Relaxed crystal structures

Zr3Ru2Pd (P-3m1), relaxed in PBE:
{"group": "P-3m1", "cell": {"a": 4.666, "c": 5.701}, "sites": [["Pd", "1a", 0, 0, 0], ["Zr", "1b", 0, 0, 0.5], ["Ru", "2d", "1/3", "2/3", 0.3323], ["Zr", "2d", "1/3", "2/3", 0.8246]]}

Zr3Os2Pt (P-3m1), relaxed in r2SCAN:
{"group": "P-3m1", "cell": {"a": 4.662, "c": 5.704}, "sites": [["Pt", "1a", 0, 0, 0], ["Zr", "1b", 0, 0, 0.5], ["Os", "2d", "1/3", "2/3", 0.3342], ["Zr", "2d", "1/3", "2/3", 0.8279]]}

Zr3Tc2Zn (P-3m1), relaxed in PBE:
{"group": "P-3m1", "cell": {"a": 4.664, "c": 5.743}, "sites": [["Zn", "1a", 0, 0, 0], ["Zr", "1b", 0, 0, 0.5], ["Tc", "2d", "1/3", "2/3", 0.326], ["Zr", "2d", "1/3", "2/3", 0.8226]]}

ScZr2Co3 (P-3m1), relaxed in r2SCAN:
{"group": "P-3m1", "cell": {"a": 4.508, "c": 5.522}, "sites": [["Sc", "1a", 0, 0, 0], ["Co", "1b", 0, 0, 0.5], ["Zr", "2d", "1/3", "2/3", 0.3281], ["Co", "2d", "1/3", "2/3", 0.8266]]}

ScZr2Ru2Cu (P-3m1), relaxed in PBE:
{"group": "P-3m1", "cell": {"a": 4.624, "c": 5.599}, "sites": [["Cu", "1a", 0, 0, 0], ["Sc", "1b", 0, 0, 0.5], ["Ru", "2d", "1/3", "2/3", 0.3236], ["Zr", "2d", "1/3", "2/3", 0.8256]]}

Zr3Ru2Pd (Cmmm), relaxed in PBE:
{"group": "Cmmm", "cell": {"a": 4.704, "b": 13.996, "c": 3.266}, "sites": [["Pd", "2a", 0, 0, 0], ["Ru", "4i", 0, 0.3339, 0], ["Zr", "2c", 0.5, 0, 0.5], ["Zr", "4j", 0, 0.1713, 0.5]]}

Sc2Zr4Ru3Pd3 (P-3m1), relaxed in r2SCAN:
{"group": "P-3m1", "cell": {"a": 4.64, "c": 11.363}, "sites": [["Pd", "1a", 0, 0, 0], ["Pd", "2d", "1/3", "2/3", 0.6675], ["Ru", "1b", 0, 0, 0.5], ["Ru", "2d", "1/3", "2/3", 0.1629], ["Sc", "2c", 0, 0, 0.2492], ["Zr", "2d", "1/3", "2/3", 0.414], ["Zr", "2d", "1/3", "2/3", 0.915]]}

Zr4PdZn (Cmmm), relaxed in r2SCAN:
{"group": "Cmmm", "cell": {"a": 4.579, "b": 11.573, "c": 4.588}, "sites": [["Pd", "2a", 0, 0, 0], ["Zn", "2c", 0.5, 0, 0.5], ["Zr", "4i", 0, 0.343, 0], ["Zr", "4j", 0, 0.1577, 0.5]]}

Zr4PdZn (Cmmm), relaxed in PBE:
{"group": "Cmmm", "cell": {"a": 4.585, "b": 11.625, "c": 4.598}, "sites": [["Pd", "2a", 0, 0, 0], ["Zn", "2c", 0.5, 0, 0.5], ["Zr", "4i", 0, 0.3425, 0], ["Zr", "4j", 0, 0.1581, 0.5]]}
